Relaxed surfaces of MgIr3B4 (Cmcm)

Miller indices refer to the conventional cell with roughly a = 3.1 Å, b = 11.5 Å, c = 9.7 Å. A slab's termination, or an adsorbate's site, needn't be the most stable one. Unless it was free, the lattice is the bulk crystal's, which may come from another functional.

A (130) slab (32 B, 24 Ir and 8 Mg atoms), relaxed in RPBE with the first 26 atoms held:
64
Lattice="7.4646 0 0 0 9.7062 0 0 0 24.3464" pbc="T T F"
Ir 0.694 5.919 10.713
Ir 0.694 8.64 10.713
B 5.899 5.886 10.899
B 5.899 8.673 10.899
Mg 3.477 0 10.954
B 1.056 1.033 11.009
B 1.056 3.82 11.009
Mg 3.477 4.853 10.954
Ir 6.261 1.066 11.195
Ir 6.261 3.787 11.195
B 4.646 2.427 11.91
Ir 2.329 2.427 12.049
B 4.802 7.28 12.037
B 0.159 2.427 12.309
Ir 2.632 7.28 12.297
B 0.314 7.28 12.437
Ir 6.165 5.919 13.151
Ir 6.165 8.64 13.151
B 3.905 5.886 13.338
B 3.905 8.673 13.338
Mg 1.483 0 13.392
B 6.527 1.033 13.447
B 6.527 3.82 13.447
Mg 1.483 4.853 13.392
Ir 4.267 1.066 13.634
Ir 4.267 3.787 13.634
B 1.059 7.28 7.56
B 4.187 7.28 7.631
Ir 6.392 7.28 7.729
B 0.324 5.78 8.254
Ir 2.598 5.913 8.331
Ir 2.598 8.646 8.331
B 0.324 8.779 8.254
Mg 5.344 0.146 8.404
Mg 5.344 4.707 8.404
B 2.917 1.008 8.716
B 2.917 3.845 8.716
Ir 0.718 1.047 8.861
Ir 0.718 3.806 8.861
B 6.494 2.427 9.252
B 2.128 2.427 9.74
Ir 4.255 2.427 9.688
B 6.712 7.28 9.765
Ir 4.563 7.28 9.899
B 2.24 7.28 10
B 2.72 2.427 14.346
Ir 0.397 2.427 14.448
B 5.713 2.427 14.581
B 2.832 7.28 14.606
Ir 0.706 7.28 14.659
B 5.931 7.28 15.094
Ir 4.242 5.9 15.486
Ir 4.242 8.659 15.486
B 2.044 5.861 15.631
B 2.044 8.698 15.631
Mg 7.081 4.999 15.942
Mg 7.081 9.56 15.942
Ir 2.363 1.06 16.016
Ir 2.363 3.793 16.016
B 4.637 0.927 16.092
B 4.637 3.926 16.092
Ir 6.033 2.427 16.618
B 0.773 2.427 16.715
B 3.902 2.427 16.787

A (130) slab with H added as an adsorbate (32 B, 1 H, 24 Ir and 8 Mg atoms), relaxed in RPBE with the first 32 atoms held:
65
Lattice="7.4646 0 0 0 9.7062 0 0 0 24.3464" pbc="T T F"
B 1.059 7.28 6.31
B 4.187 7.28 6.381
Ir 6.392 7.28 6.479
B 0.324 5.78 7.004
B 0.324 8.779 7.004
Ir 2.598 5.913 7.081
Ir 2.598 8.646 7.081
Mg 5.344 0.146 7.154
Mg 5.344 4.707 7.154
B 2.917 1.008 7.466
B 2.917 3.845 7.466
Ir 0.718 1.047 7.611
Ir 0.718 3.806 7.611
B 6.494 2.427 8.002
Ir 4.255 2.427 8.438
B 2.128 2.427 8.49
B 6.712 7.28 8.515
Ir 4.563 7.28 8.649
B 2.24 7.28 8.75
Ir 0.694 5.919 9.463
Ir 0.694 8.64 9.463
B 5.899 5.886 9.649
B 5.899 8.673 9.649
Mg 3.477 0 9.704
Mg 3.477 4.853 9.704
B 1.056 1.033 9.759
B 1.056 3.82 9.759
Ir 6.261 1.066 9.945
Ir 6.261 3.787 9.945
B 4.646 2.427 10.66
Ir 2.329 2.427 10.799
B 4.802 7.28 10.787
B 0.189 2.427 10.991
Ir 2.679 7.28 11.041
B 0.332 7.28 11.188
Ir 6.211 5.922 11.92
Ir 6.211 8.637 11.92
Mg 1.556 0.012 12.066
Mg 1.556 4.841 12.066
B 4.003 5.892 12.104
B 4.003 8.667 12.104
B 6.597 1.026 12.176
Ir 4.383 1.056 12.209
Ir 4.383 3.797 12.209
B 6.597 3.827 12.176
B 2.856 2.427 13.027
Ir 0.492 2.427 13.173
B 5.808 2.427 13.254
B 2.906 7.28 13.342
Ir 0.782 7.28 13.365
B 5.995 7.28 13.825
B 2.126 5.855 14.325
Ir 4.303 5.889 14.253
B 2.126 8.704 14.325
Ir 4.303 8.671 14.253
Mg 7.138 5.009 14.599
Mg 7.138 9.55 14.599
Ir 2.504 1.062 14.667
Ir 2.504 3.791 14.667
B 4.71 0.864 15.034
B 4.71 3.989 15.034
Ir 6.08 2.427 15.331
B 0.965 2.427 15.42
B 4.004 2.427 15.512
H 0.213 2.427 16.477

A (130) slab with H added as an adsorbate (32 B, 1 H, 24 Ir and 8 Mg atoms), relaxed in RPBE with the first 32 atoms held:
65
Lattice="7.4646 0 0 0 9.7062 0 0 0 24.3464" pbc="T T F"
B 1.059 7.28 6.31
B 4.187 7.28 6.381
Ir 6.392 7.28 6.479
B 0.324 5.78 7.004
B 0.324 8.779 7.004
Ir 2.598 5.913 7.081
Ir 2.598 8.646 7.081
Mg 5.344 0.146 7.154
Mg 5.344 4.707 7.154
B 2.917 1.008 7.466
B 2.917 3.845 7.466
Ir 0.718 1.047 7.611
Ir 0.718 3.806 7.611
B 6.494 2.427 8.002
Ir 4.255 2.427 8.438
B 2.128 2.427 8.49
B 6.712 7.28 8.515
Ir 4.563 7.28 8.649
B 2.24 7.28 8.75
Ir 0.694 5.919 9.463
Ir 0.694 8.64 9.463
B 5.899 5.886 9.649
B 5.899 8.673 9.649
Mg 3.477 0 9.704
Mg 3.477 4.853 9.704
B 1.056 1.033 9.759
B 1.056 3.82 9.759
Ir 6.261 1.066 9.945
Ir 6.261 3.787 9.945
B 4.646 2.427 10.66
Ir 2.329 2.427 10.799
B 4.802 7.28 10.787
B 0.189 2.427 10.958
Ir 2.677 7.28 11.042
B 0.34 7.279 11.192
Ir 6.217 5.922 11.919
Ir 6.219 8.638 11.919
Mg 1.552 0.001 12.068
Mg 1.555 4.854 12.068
B 4.014 5.904 12.108
B 4.015 8.658 12.103
B 6.606 1.022 12.159
Ir 4.384 1.06 12.237
Ir 4.383 3.794 12.235
B 6.606 3.832 12.157
B 2.847 2.427 13.034
Ir 0.508 2.428 13.103
B 5.805 2.43 13.258
B 2.926 7.274 13.349
Ir 0.796 7.278 13.371
B 6.025 7.279 13.855
Ir 4.329 5.883 14.236
Ir 4.327 8.673 14.231
B 2.136 5.85 14.316
B 2.136 8.706 14.312
Ir 2.489 1.053 14.643
Ir 2.49 3.797 14.645
Mg 7.165 5.006 14.644
Mg 7.164 9.545 14.644
B 4.707 0.952 14.861
B 4.706 3.898 14.87
B 0.946 2.427 15.332
Ir 6.217 2.424 15.259
B 4.018 2.422 15.774
H 3.924 2.419 16.978

A (130) slab with O added as an adsorbate (32 B, 24 Ir, 8 Mg and 1 O atoms), relaxed in RPBE with the first 32 atoms held:
65
Lattice="7.4646 0 0 0 9.7062 0 0 0 24.3464" pbc="T T F"
B 1.059 7.28 6.31
B 4.187 7.28 6.381
Ir 6.392 7.28 6.479
B 0.324 5.78 7.004
B 0.324 8.779 7.004
Ir 2.598 5.913 7.081
Ir 2.598 8.646 7.081
Mg 5.344 0.146 7.154
Mg 5.344 4.707 7.154
B 2.917 1.008 7.466
B 2.917 3.845 7.466
Ir 0.718 1.047 7.611
Ir 0.718 3.806 7.611
B 6.494 2.427 8.002
Ir 4.255 2.427 8.438
B 2.128 2.427 8.49
B 6.712 7.28 8.515
Ir 4.563 7.28 8.649
B 2.24 7.28 8.75
Ir 0.694 5.919 9.463
Ir 0.694 8.64 9.463
B 5.899 5.886 9.649
B 5.899 8.673 9.649
Mg 3.477 0 9.704
Mg 3.477 4.853 9.704
B 1.056 1.033 9.759
B 1.056 3.82 9.759
Ir 6.261 1.066 9.945
Ir 6.261 3.787 9.945
B 4.646 2.427 10.66
Ir 2.329 2.427 10.799
B 4.802 7.28 10.787
B 0.182 2.429 11.023
Ir 2.676 7.281 11.036
B 0.331 7.278 11.186
Ir 6.205 5.923 11.919
Ir 6.206 8.636 11.914
Mg 1.538 0.018 12.061
Mg 1.538 4.834 12.063
B 3.997 5.892 12.084
B 3.999 8.668 12.079
B 6.592 1.026 12.189
Ir 4.376 1.063 12.231
Ir 4.375 3.796 12.223
B 6.588 3.827 12.192
B 2.812 2.439 13.006
Ir 0.452 2.423 13.176
B 5.787 2.429 13.325
B 2.888 7.283 13.348
Ir 0.773 7.282 13.355
B 6.015 7.279 13.828
Ir 4.305 5.9 14.221
Ir 4.311 8.666 14.207
B 2.109 5.863 14.316
B 2.115 8.703 14.32
Ir 2.485 1.055 14.642
Ir 2.486 3.808 14.643
Mg 7.148 4.994 14.582
Mg 7.158 9.561 14.58
B 4.703 0.937 14.757
B 4.694 3.952 14.853
Ir 5.971 2.431 15.416
B 3.941 2.426 15.491
B 1.168 2.435 15.692
O 0.243 2.442 16.641

A (130) slab with O added as an adsorbate (32 B, 24 Ir, 8 Mg and 1 O atoms), relaxed in RPBE with the first 32 atoms held:
65
Lattice="7.4646 0 0 0 9.7062 0 0 0 24.3464" pbc="T T F"
B 1.059 7.28 6.31
B 4.187 7.28 6.381
Ir 6.392 7.28 6.479
B 0.324 5.78 7.004
B 0.324 8.779 7.004
Ir 2.598 5.913 7.081
Ir 2.598 8.646 7.081
Mg 5.344 0.146 7.154
Mg 5.344 4.707 7.154
B 2.917 1.008 7.466
B 2.917 3.845 7.466
Ir 0.718 1.047 7.611
Ir 0.718 3.806 7.611
B 6.494 2.427 8.002
Ir 4.255 2.427 8.438
B 2.128 2.427 8.49
B 6.712 7.28 8.515
Ir 4.563 7.28 8.649
B 2.24 7.28 8.75
Ir 0.694 5.919 9.463
Ir 0.694 8.64 9.463
B 5.899 5.886 9.649
B 5.899 8.673 9.649
Mg 3.477 0 9.704
Mg 3.477 4.853 9.704
B 1.056 1.033 9.759
B 1.056 3.82 9.759
Ir 6.261 1.066 9.945
Ir 6.261 3.787 9.945
B 4.646 2.427 10.66
Ir 2.329 2.427 10.799
B 4.802 7.28 10.787
B 0.191 2.419 10.971
Ir 2.681 7.281 11.023
B 0.356 7.288 11.203
Ir 6.232 5.92 11.912
Ir 6.247 8.644 11.915
Mg 1.574 0.019 12.108
Mg 1.558 4.861 12.075
B 4.011 5.891 12.079
B 4.013 8.657 12.119
Ir 4.389 1.05 12.207
B 6.601 1.019 12.21
Ir 4.385 3.796 12.212
B 6.606 3.823 12.159
Ir 0.521 2.448 13.12
B 2.875 2.39 13.054
B 5.811 2.413 13.262
B 2.948 7.307 13.289
Ir 0.8 7.316 13.403
B 5.982 7.268 13.733
Ir 4.338 5.88 14.21
Ir 4.235 8.635 14.219
B 2.16 5.891 14.307
B 2.148 8.718 14.379
Ir 2.515 1.107 14.721
Ir 2.503 3.828 14.651
Mg 7.198 5.069 14.678
Mg 7.313 9.572 14.827
B 4.733 3.954 14.876
Ir 6.23 2.541 15.268
B 0.935 2.521 15.376
B 4.066 2.442 15.503
B 4.803 0.917 15.61
O 5.511 9.502 15.874

A (130) slab (32 B, 24 Ir and 8 Mg atoms), relaxed in RPBE with the first 32 atoms held:
64
Lattice="7.4646 0 0 0 9.7062 0 0 0 24.3464" pbc="T T F"
B 1.059 7.28 6.31
B 4.187 7.28 6.381
Ir 6.392 7.28 6.479
B 0.324 5.78 7.004
B 0.324 8.779 7.004
Ir 2.598 5.913 7.081
Ir 2.598 8.646 7.081
Mg 5.344 0.146 7.154
Mg 5.344 4.707 7.154
B 2.917 1.008 7.466
B 2.917 3.845 7.466
Ir 0.718 1.047 7.611
Ir 0.718 3.806 7.611
B 6.494 2.427 8.002
Ir 4.255 2.427 8.438
B 2.128 2.427 8.49
B 6.712 7.28 8.515
Ir 4.563 7.28 8.649
B 2.24 7.28 8.75
Ir 0.694 5.919 9.463
Ir 0.694 8.64 9.463
B 5.899 5.886 9.649
B 5.899 8.673 9.649
Mg 3.477 0 9.704
Mg 3.477 4.853 9.704
B 1.056 1.033 9.759
B 1.056 3.82 9.759
Ir 6.261 1.066 9.945
Ir 6.261 3.787 9.945
B 4.646 2.427 10.66
Ir 2.329 2.427 10.799
B 4.802 7.28 10.787
B 0.193 2.426 10.966
Ir 2.676 7.28 11.056
B 0.332 7.279 11.194
Ir 6.208 5.923 11.929
Ir 6.207 8.636 11.928
Mg 1.551 0.007 12.072
Mg 1.551 4.845 12.071
B 4.003 5.894 12.112
B 4.003 8.665 12.113
B 6.594 1.024 12.166
Ir 4.374 1.056 12.215
Ir 4.374 3.797 12.215
B 6.594 3.829 12.167
B 2.843 2.428 13.035
Ir 0.494 2.425 13.125
B 5.801 2.426 13.239
Ir 0.776 7.28 13.385
B 2.897 7.28 13.365
B 5.992 7.279 13.826
B 2.111 5.849 14.338
Ir 4.293 5.89 14.263
B 2.111 8.71 14.337
Ir 4.295 8.67 14.263
Ir 2.474 1.068 14.684
Ir 2.474 3.785 14.684
Mg 7.153 5 14.652
Mg 7.154 9.56 14.653
B 4.724 0.887 14.996
B 4.723 3.969 15
Ir 6.142 2.428 15.278
B 0.868 2.428 15.377
B 4.005 2.427 15.475

A (130) slab with S added as an adsorbate (32 B, 24 Ir, 8 Mg and 1 S atoms), relaxed in RPBE with the first 32 atoms held:
65
Lattice="7.4646 0 0 0 9.7062 0 0 0 24.3464" pbc="T T F"
B 1.059 7.28 6.31
B 4.187 7.28 6.381
Ir 6.392 7.28 6.479
B 0.324 5.78 7.004
B 0.324 8.779 7.004
Ir 2.598 5.913 7.081
Ir 2.598 8.646 7.081
Mg 5.344 0.146 7.154
Mg 5.344 4.707 7.154
B 2.917 1.008 7.466
B 2.917 3.845 7.466
Ir 0.718 1.047 7.611
Ir 0.718 3.806 7.611
B 6.494 2.427 8.002
Ir 4.255 2.427 8.438
B 2.128 2.427 8.49
B 6.712 7.28 8.515
Ir 4.563 7.28 8.649
B 2.24 7.28 8.75
Ir 0.694 5.919 9.463
Ir 0.694 8.64 9.463
B 5.899 5.886 9.649
B 5.899 8.673 9.649
Mg 3.477 0 9.704
Mg 3.477 4.853 9.704
B 1.056 1.033 9.759
B 1.056 3.82 9.759
Ir 6.261 1.066 9.945
Ir 6.261 3.787 9.945
B 4.646 2.427 10.66
Ir 2.329 2.427 10.799
B 4.802 7.28 10.787
B 0.18 2.425 11.027
Ir 2.674 7.279 11.034
B 0.332 7.28 11.191
Ir 6.206 5.922 11.918
Ir 6.205 8.636 11.919
Mg 1.53 0.012 12.06
Mg 1.531 4.841 12.059
B 3.998 5.894 12.073
B 3.997 8.664 12.078
B 6.592 1.027 12.191
Ir 4.377 1.056 12.223
Ir 4.377 3.793 12.229
B 6.593 3.826 12.188
B 2.81 2.417 12.985
Ir 0.452 2.428 13.191
B 5.787 2.423 13.334
B 2.874 7.279 13.348
Ir 0.759 7.28 13.367
B 6.011 7.282 13.839
Ir 4.305 5.9 14.197
Ir 4.301 8.657 14.207
B 2.11 5.86 14.321
B 2.107 8.696 14.321
Ir 2.483 1.05 14.618
Ir 2.485 3.799 14.613
Mg 7.162 4.959 14.607
Mg 7.154 9.602 14.61
B 4.689 0.931 14.744
B 4.694 3.904 14.687
Ir 5.936 2.427 15.447
B 3.917 2.43 15.504
B 1.166 2.428 15.625
S 0.158 2.429 17.121
